Relaxed structures: P4/mmm TiAl(110) on P-3m1 SrMg2Sb2(0001)

6 cells of TiAl(110) on 5 of SrMg2Sb2(0001), with [001] along [1-100]; the film is strained by +0.5% and −1.0% in the plane and +0.4% along its normal. The learned potential PET-MAD placed the film on the substrate, for up to three pairs of terminations. DFT then relaxed up to 6 Å on each side of the interface, with the rest of the substrate held and the rest of the film rigid, and the same atoms of each slab alone.

The interface (36 Al, 30 Mg, 30 Sb, 15 Sr and 36 Ti atoms), relaxed in r2SCAN+rVV10:
147
Lattice="0 8.1642 0 -11.784 -4.0821 0 0 0 48" pbc="T T F"
Mg -9.431 -2.717 7.382
Mg -7.074 1.365 7.382
Mg -2.361 1.365 7.382
Mg -4.717 5.447 7.382
Mg -0.004 5.447 7.382
Sb -7.072 -1.358 7.937
Sb -9.429 2.724 7.937
Sb -4.715 2.724 7.937
Sb -0.002 2.724 7.937
Sb -2.359 6.806 7.937
Sr -11.782 -4.08 10.044
Sr -9.425 0.002 10.044
Sr -4.711 0.002 10.044
Sr -7.068 4.084 10.044
Sr -2.354 4.084 10.044
Sb -9.427 -2.721 12.034
Sb -7.07 1.361 12.034
Sb -2.357 1.361 12.034
Sb -4.714 5.443 12.034
Sb 0 5.443 12.034
Mg -7.07 -1.361 12.931
Mg -9.427 2.721 12.931
Mg -4.714 2.721 12.931
Mg 0 2.721 12.931
Mg -2.357 6.804 12.931
Mg -9.427 -2.721 14.935
Mg -7.07 1.361 14.935
Mg -2.357 1.361 14.935
Mg -4.714 5.443 14.935
Mg 0 5.443 14.935
Sb -7.07 -1.361 15.831
Sb -9.427 2.721 15.831
Sb -4.714 2.721 15.831
Sb 0 2.721 15.831
Sb -2.357 6.804 15.831
Sr -9.427 0 17.845
Sr -4.714 0 17.845
Sr 0 0 17.845
Sr -7.07 4.082 17.845
Sr -2.357 4.082 17.845
Sb -9.427 -2.721 19.859
Sb -7.07 1.361 19.859
Sb -2.357 1.361 19.859
Sb -4.714 5.443 19.859
Sb 0 5.443 19.859
Mg -7.07 -1.361 20.755
Mg -9.427 2.721 20.755
Mg -4.714 2.721 20.755
Mg 0 2.721 20.755
Mg -2.357 6.804 20.755
Mg -9.427 -2.721 22.759
Mg -7.07 1.361 22.759
Mg -2.357 1.361 22.759
Mg -4.714 5.443 22.759
Mg 0 5.443 22.759
Sb -7.07 -1.361 23.656
Sb -9.427 2.721 23.656
Sb -4.714 2.721 23.656
Sb 0 2.721 23.656
Sb -2.357 6.804 23.656
Sr -7.052 4.069 25.61
Sr -0.021 8.151 25.611
Sr -4.739 0.012 25.668
Sr -9.428 0.056 25.691
Sr -2.333 4.093 25.667
Sb -9.428 -2.695 27.464
Sb -2.361 1.388 27.638
Sb -4.712 5.469 27.639
Sb -11.749 1.316 27.955
Sb -7.115 1.313 27.96
Mg -11.755 -1.475 28.36
Mg -7.102 -1.476 28.359
Mg -4.739 2.827 28.415
Mg -9.43 2.959 28.447
Mg -2.338 6.911 28.41
Ti -9.417 -2.969 30.569
Ti -9.412 0.981 30.608
Ti -1.6 1.067 30.636
Ti -5.447 5.148 30.63
Ti -5.573 1.029 30.693
Al -11.371 3.12 30.746
Al -7.456 3.123 30.742
Ti -1.477 5.107 30.688
Al -3.523 -0.997 30.901
Al -3.523 3.084 30.894
Al -11.37 -1.015 30.963
Al -7.455 -1.018 30.964
Ti -11.369 -3.086 32.749
Al -9.414 -1.014 32.717
Al -5.492 -1.014 32.719
Ti -3.528 1.042 32.748
Ti -11.362 1.094 32.72
Ti -7.467 1.091 32.721
Al -9.414 3.092 32.654
Al -5.499 3.086 32.691
Al -1.553 3.069 32.718
Ti -3.517 5.125 32.749
Al -1.546 7.167 32.692
Ti -7.461 5.079 32.751
Ti -9.415 -3.046 34.738
Al -11.375 -0.999 34.691
Al -7.453 -1 34.692
Al -3.519 -1.004 34.705
Ti -9.414 1.045 34.734
Ti -5.491 1.04 34.74
Ti -1.553 1.038 34.743
Al -11.373 3.079 34.704
Al -7.455 3.079 34.704
Al -3.524 3.079 34.706
Ti -5.491 5.12 34.743
Ti -1.553 5.123 34.74
Ti -11.377 -3.044 36.691
Al -9.414 -1.004 36.695
Al -5.486 -1.004 36.695
Ti -11.377 1.038 36.691
Ti -7.449 1.038 36.691
Ti -3.521 1.038 36.691
Al -9.414 3.078 36.695
Al -5.486 3.078 36.695
Al -1.558 3.078 36.695
Ti -7.449 5.12 36.691
Ti -3.521 5.12 36.691
Al -1.558 7.16 36.695
Ti -9.412 -3.046 38.668
Al -11.377 -1.004 38.7
Al -7.449 -1.004 38.7
Al -3.521 -1.004 38.7
Ti -9.412 1.036 38.668
Ti -5.484 1.036 38.668
Ti -1.556 1.036 38.668
Al -11.377 3.078 38.7
Al -7.449 3.078 38.7
Al -3.521 3.078 38.7
Ti -5.484 5.118 38.668
Ti -1.556 5.118 38.668
Ti -11.38 -3.044 40.642
Al -9.416 -1.005 40.637
Al -5.488 -1.006 40.637
Ti -11.38 1.038 40.642
Ti -7.452 1.038 40.642
Ti -3.524 1.038 40.642
Al -9.416 3.077 40.637
Al -5.488 3.077 40.637
Al -1.56 3.076 40.637
Ti -7.452 5.12 40.642
Ti -3.524 5.12 40.642
Al -1.56 7.159 40.637

The strained slab of P4/mmm TiAl(110) alone (36 Al and 36 Ti atoms), relaxed in r2SCAN+rVV10:
72
Lattice="0 8.1642 0 -11.784 -4.0821 0 0 0 23.04" pbc="T T F"
Ti -9.417 -3.034 6.598
Al -11.38 -0.993 6.59
Al -7.452 -0.994 6.59
Al -3.524 -0.993 6.59
Ti -9.416 1.048 6.598
Ti -5.489 1.048 6.598
Ti -1.56 1.048 6.598
Al -11.38 3.088 6.589
Al -7.452 3.089 6.589
Al -3.524 3.088 6.59
Ti -5.488 5.13 6.598
Ti -1.561 5.13 6.598
Al -9.415 -0.993 8.506
Al -5.487 -0.993 8.506
Al -9.415 3.089 8.506
Al -5.487 3.089 8.506
Al -1.559 3.089 8.506
Al -1.56 7.171 8.506
Ti -11.379 -3.034 8.565
Ti -11.379 1.048 8.566
Ti -7.451 1.048 8.565
Ti -3.523 1.048 8.566
Ti -7.451 5.13 8.566
Ti -3.523 5.13 8.565
Ti -9.414 -3.034 10.542
Al -11.378 -0.993 10.526
Al -7.45 -0.993 10.526
Al -3.522 -0.993 10.526
Ti -9.414 1.048 10.542
Ti -5.486 1.048 10.542
Ti -1.558 1.048 10.542
Al -11.378 3.089 10.526
Al -7.45 3.089 10.526
Al -3.522 3.089 10.526
Ti -5.486 5.13 10.542
Ti -1.558 5.13 10.542
Ti -11.377 -3.034 12.498
Al -9.414 -0.993 12.501
Al -5.486 -0.993 12.501
Ti -11.377 1.049 12.498
Ti -7.449 1.049 12.498
Ti -3.521 1.049 12.498
Al -9.414 3.089 12.501
Al -5.486 3.089 12.501
Al -1.558 3.089 12.501
Ti -7.449 5.131 12.498
Ti -3.521 5.131 12.498
Al -1.558 7.171 12.501
Ti -9.412 -3.035 14.474
Al -11.377 -0.994 14.505
Al -7.449 -0.994 14.505
Al -3.521 -0.994 14.505
Ti -9.412 1.047 14.474
Ti -5.484 1.047 14.474
Ti -1.556 1.047 14.474
Al -11.377 3.088 14.505
Al -7.449 3.088 14.505
Al -3.521 3.088 14.505
Ti -5.484 5.129 14.474
Ti -1.556 5.129 14.474
Ti -11.38 -3.034 16.448
Al -9.416 -0.995 16.443
Al -5.488 -0.995 16.443
Ti -11.38 1.048 16.448
Ti -7.452 1.049 16.448
Ti -3.524 1.048 16.448
Al -9.416 3.087 16.443
Al -5.488 3.087 16.443
Al -1.56 3.087 16.443
Ti -7.452 5.131 16.448
Ti -3.524 5.131 16.448
Al -1.56 7.169 16.443
